Relaxed structures: Fm-3m Rb2Se(110) on P3221 SiO2(01-11)

3 cells of Rb2Se(110) on 4 of SiO2(01-11), with [1-1-2] along [2-1-10]; the film is strained by −0.4% and −1.2% in the plane and +0.8% along its normal. The learned potential PET-MAD placed the film on the substrate, for up to three pairs of terminations. DFT then relaxed up to 6 Å on each side of the interface, with the rest of the substrate held and the rest of the film rigid, and the same atoms of each slab alone.

The interface (144 O, 42 Rb, 21 Se and 72 Si atoms), relaxed in r2SCAN+rVV10:
279
Lattice="-9.748 0 0 0 -13.6808 0 0 0 51.2" pbc="T T F"
O -6.203 -8.203 6.658
O -1.329 -8.203 6.658
O -8.64 -1.363 6.658
O -3.766 -1.363 6.658
O -7.939 -10.209 7.457
O -3.065 -10.209 7.457
O -5.503 -3.368 7.457
O -0.628 -3.368 7.457
Si -7.017 -8.865 7.772
Si -2.143 -8.865 7.772
Si -9.454 -2.025 7.772
Si -4.58 -2.025 7.772
O -4.987 -12.065 7.922
O -0.113 -12.065 7.922
O -7.424 -5.225 7.922
O -2.55 -5.225 7.922
Si -8.438 -11.415 8.342
Si -3.564 -11.415 8.342
Si -6.001 -4.575 8.342
Si -1.127 -4.575 8.342
O -7.445 -12.691 8.47
O -2.571 -12.691 8.47
O -5.008 -5.851 8.47
O -0.134 -5.851 8.47
Si -5.941 -13.118 8.627
Si -1.067 -13.118 8.627
O -8.102 -7.816 8.561
O -3.228 -7.816 8.561
Si -8.378 -6.278 8.627
Si -3.504 -6.278 8.627
O -5.665 -0.976 8.561
O -0.791 -0.976 8.561
O -6.168 -9.375 9.13
O -1.294 -9.375 9.13
O -8.605 -2.534 9.13
O -3.731 -2.534 9.13
O -8.648 -10.972 9.903
O -3.774 -10.972 9.903
O -6.211 -4.132 9.903
O -1.337 -4.132 9.903
O -5.596 -12.841 10.573
O -0.722 -12.841 10.573
O -8.033 -6.001 10.573
O -3.159 -6.001 10.573
Si -6.154 -8.978 10.661
Si -1.28 -8.978 10.661
Si -8.591 -2.137 10.661
Si -3.717 -2.137 10.661
O -5.162 -7.708 10.945
O -0.288 -7.708 10.945
O -7.599 -0.868 10.945
O -2.725 -0.868 10.945
Si -9.575 -11.444 11.095
Si -4.701 -11.444 11.095
Si -7.138 -4.604 11.095
Si -2.264 -4.604 11.095
O -7.569 -8.545 11.296
O -2.695 -8.545 11.296
O -5.132 -1.704 11.296
O -0.258 -1.704 11.296
O -5.731 -10.295 11.524
O -0.857 -10.295 11.524
Si -8.588 -7.352 11.515
Si -3.714 -7.352 11.515
O -8.168 -3.454 11.524
O -3.294 -3.454 11.524
Si -6.151 -0.511 11.515
Si -1.277 -0.511 11.515
O -8.641 -11.759 12.35
O -3.767 -11.759 12.35
O -6.204 -4.918 12.35
O -1.33 -4.918 12.35
O -8.641 -7.034 13.091
O -3.767 -7.034 13.091
O -6.204 -0.194 13.091
O -1.33 -0.194 13.091
Si -8.616 -11.497 13.946
Si -3.742 -11.497 13.946
Si -6.179 -4.657 13.946
Si -1.305 -4.657 13.946
O -5.636 -8.566 14.094
O -0.762 -8.566 14.094
O -8.073 -1.726 14.094
O -3.199 -1.726 14.094
O -7.656 -10.236 14.266
O -2.782 -10.236 14.266
O -5.219 -3.396 14.266
O -0.345 -3.396 14.266
Si -9.575 -7.279 14.381
Si -4.701 -7.279 14.381
Si -7.138 -0.438 14.381
Si -2.264 -0.438 14.381
O -5.219 -11.161 14.496
O -0.345 -11.161 14.496
O -7.656 -4.321 14.496
O -2.782 -4.321 14.496
O -8.073 -12.832 14.669
O -3.199 -12.832 14.669
O -5.636 -5.992 14.669
O -0.762 -5.992 14.669
Si -6.179 -9.9 14.817
Si -1.305 -9.9 14.817
Si -8.616 -3.06 14.817
Si -3.742 -3.06 14.817
O -8.641 -7.523 15.672
O -3.767 -7.523 15.672
O -6.204 -0.683 15.672
O -1.33 -0.683 15.672
O -6.204 -9.639 16.412
O -1.33 -9.639 16.412
O -8.641 -2.799 16.412
O -3.767 -2.799 16.412
Si -8.616 -7.262 17.267
Si -3.742 -7.262 17.267
Si -6.179 -0.421 17.267
Si -1.305 -0.421 17.267
O -8.073 -11.171 17.416
O -3.199 -11.171 17.416
O -5.636 -4.33 17.416
O -0.762 -4.33 17.416
O -5.219 -12.841 17.588
O -0.345 -12.841 17.588
O -7.656 -6.001 17.588
O -2.782 -6.001 17.588
Si -7.138 -9.883 17.703
Si -2.264 -9.883 17.703
Si -9.575 -3.043 17.703
Si -4.701 -3.043 17.703
O -5.219 -6.926 17.818
O -0.345 -6.926 17.818
O -7.656 -0.085 17.818
O -2.782 -0.085 17.818
O -8.073 -8.596 17.99
O -3.199 -8.596 17.99
O -5.636 -1.756 17.99
O -0.762 -1.756 17.99
Si -8.616 -12.505 18.139
Si -3.742 -12.505 18.139
Si -6.179 -5.665 18.139
Si -1.305 -5.665 18.139
O -6.204 -10.128 18.993
O -1.33 -10.128 18.993
O -8.641 -3.287 18.993
O -3.767 -3.287 18.993
O -8.641 -12.244 19.734
O -3.767 -12.244 19.734
O -6.204 -5.403 19.734
O -1.33 -5.403 19.734
Si -1.288 -9.865 20.599
Si -6.162 -9.827 20.583
O -3.25 -6.947 20.593
Si -3.736 -3.054 20.596
Si -8.602 -2.915 20.559
O -0.851 -0.107 20.648
O -8.125 -6.893 20.678
O -5.567 -0.058 20.717
O -7.564 -1.728 20.787
O -5.152 -8.636 20.851
O -0.303 -8.623 20.891
O -2.79 -1.789 20.884
Si -9.636 -12.534 20.991
Si -7.112 -5.698 21.007
Si -2.303 -5.702 20.993
Si -4.558 -12.55 21.081
O -7.621 -9.501 21.14
O -5.223 -2.706 21.112
O -0.316 -2.639 21.12
O -2.756 -9.513 21.158
O -0.763 -11.216 21.291
O -3.182 -4.385 21.305
Si -8.611 -8.237 21.49
Si -3.703 -8.231 21.466
O -8.072 -4.302 21.496
Si -6.116 -1.4 21.453
Si -1.344 -1.409 21.487
O -5.594 -11.19 21.558
O -6.071 -5.95 22.162
O -8.78 -12.923 22.28
O -3.506 -12.758 22.254
O -1.445 -6.132 22.274
O -8.526 -7.867 23.026
O -3.744 -7.879 23.027
O -6.107 -1.049 23.001
O -1.386 -1.193 23.053
Si -8.44 -4.019 23.327
Si -5.929 -10.965 23.417
O -8.172 -2.476 23.42
O -5.672 -9.425 23.561
O -0.198 -4.386 23.61
O -7.432 -11.331 23.72
Si -5.975 -5.605 23.75
Si -8.533 -12.546 23.843
Si -1.189 -5.672 23.811
Si -3.385 -12.439 23.875
O -4.88 -4.483 23.945
O -2.433 -11.183 24.119
O -0.523 -9.414 24.091
O -7.469 -5.027 24.082
O -4.937 -11.966 24.156
Si -4.72 -8.274 24.316
Si -7.083 -1.493 24.271
O -3.2 -2.638 24.362
Si -9.258 -8.176 24.493
O -5.721 -6.975 24.504
Si -2.068 -1.467 24.547
O -0.05 -11.968 24.617
O -2.489 -5.186 24.589
O -7.931 -0.134 24.579
O -0.502 -6.843 24.654
O -2.997 -0.061 24.713
Si -1.074 -10.699 24.931
Si -3.661 -4.073 24.967
O -6.427 -2.236 25.444
O -4.117 -8.664 25.678
O -8.284 -8.37 25.683
O -1.052 -1.733 25.682
Rb -2.239 -7.158 26.971
Rb -7.378 -10.622 27.138
Se -1.258 -10.335 27.076
Se -4.172 -4.347 27.095
Rb -8.596 -2.955 27.085
Rb -6.353 -7.236 27.209
Rb -4.706 -0.967 27.191
Rb -0.968 -13.511 27.54
Se -7.586 -13.653 28.234
Rb -2.818 -10.451 30.116
Rb -2.622 -3.514 30.132
Se -5.938 -8.949 30.184
Rb -9.228 -8.201 30.209
Se -9.23 -4.831 30.151
Rb -5.951 -5.514 30.33
Se -2.748 -0.159 30.379
Rb -5.858 -12.449 30.586
Rb -9.246 -1.351 30.61
Rb -1.092 -12.631 33.137
Rb -7.581 -10.325 33.135
Se -1.086 -9.194 33.136
Rb -4.341 -8.071 33.137
Rb -1.083 -5.765 33.135
Se -4.336 -4.634 33.136
Rb -7.591 -3.51 33.137
Rb -4.332 -1.204 33.135
Se -7.585 -0.074 33.136
Rb -5.966 -12.631 35.984
Rb -2.707 -10.325 35.982
Se -5.96 -9.194 35.984
Rb -9.215 -8.071 35.984
Rb -5.957 -5.765 35.982
Se -9.21 -4.634 35.984
Rb -2.717 -3.51 35.984
Rb -9.206 -1.204 35.982
Se -2.711 -0.074 35.984
Rb -1.092 -12.631 38.832
Rb -7.581 -10.325 38.83
Se -1.086 -9.194 38.832
Rb -4.341 -8.071 38.832
Rb -1.083 -5.765 38.83
Se -4.336 -4.634 38.832
Rb -7.591 -3.51 38.832
Rb -4.332 -1.204 38.83
Se -7.585 -0.074 38.832
Rb -5.955 -12.623 41.63
Rb -2.719 -10.332 41.627
Rb -9.205 -8.062 41.63
Rb -5.968 -5.771 41.627
Rb -2.706 -3.502 41.63
Rb -9.218 -1.211 41.627
Se -5.966 -9.197 41.784
Se -9.215 -4.637 41.784
Se -2.716 -0.077 41.784
Se -1.095 -9.197 44.347
Se -4.344 -4.637 44.347
Se -7.593 -0.077 44.347
Rb -1.012 -12.576 44.564
Rb -7.665 -10.387 44.557
Rb -4.261 -8.015 44.564
Rb -1.167 -5.827 44.557
Rb -7.51 -3.455 44.564
Rb -4.416 -1.267 44.557

The strained slab of Fm-3m Rb2Se(110) alone (42 Rb and 21 Se atoms), relaxed in r2SCAN+rVV10:
63
Lattice="-9.748 0 0 0 -13.6808 0 0 0 30.24" pbc="T T F"
Rb -0.967 -12.537 6.537
Rb -4.216 -7.977 6.54
Rb -1.122 -5.787 6.548
Rb -7.463 -3.414 6.545
Rb -4.371 -1.227 6.549
Rb -7.622 -10.35 6.559
Se -4.29 -4.602 6.75
Se -1.046 -9.163 6.75
Se -7.543 -0.043 6.753
Se -5.914 -9.157 9.333
Se -9.161 -4.597 9.328
Se -2.664 -0.037 9.327
Rb -5.903 -12.582 9.473
Rb -2.669 -10.296 9.478
Rb -9.156 -8.022 9.47
Rb -5.916 -5.731 9.476
Rb -2.654 -3.461 9.471
Rb -9.168 -1.176 9.478
Rb -1.042 -12.589 12.275
Rb -7.531 -10.284 12.273
Se -1.036 -9.153 12.275
Rb -4.291 -8.029 12.275
Rb -1.032 -5.723 12.273
Se -4.285 -4.592 12.275
Rb -7.54 -3.469 12.275
Rb -4.282 -1.163 12.273
Se -7.535 -0.032 12.275
Rb -5.916 -12.589 15.123
Rb -2.657 -10.284 15.121
Se -5.91 -9.153 15.123
Rb -9.165 -8.029 15.123
Rb -5.906 -5.723 15.121
Se -9.159 -4.592 15.123
Rb -2.666 -3.469 15.123
Rb -9.156 -1.163 15.121
Se -2.661 -0.032 15.123
Rb -1.042 -12.589 17.971
Rb -7.531 -10.284 17.969
Se -1.036 -9.153 17.97
Rb -4.291 -8.029 17.971
Rb -1.032 -5.723 17.969
Se -4.285 -4.592 17.97
Rb -7.54 -3.469 17.971
Rb -4.282 -1.163 17.969
Se -7.535 -0.032 17.97
Rb -5.905 -12.581 20.769
Rb -2.669 -10.29 20.766
Rb -9.154 -8.021 20.769
Rb -5.918 -5.73 20.766
Rb -2.656 -3.461 20.769
Rb -9.167 -1.17 20.766
Se -5.915 -9.156 20.923
Se -9.165 -4.596 20.923
Se -2.666 -0.035 20.923
Se -1.044 -9.156 23.486
Se -4.294 -4.596 23.486
Se -7.543 -0.035 23.486
Rb -0.961 -12.534 23.703
Rb -7.615 -10.346 23.696
Rb -4.211 -7.974 23.703
Rb -1.116 -5.785 23.696
Rb -7.46 -3.414 23.703
Rb -4.366 -1.225 23.696
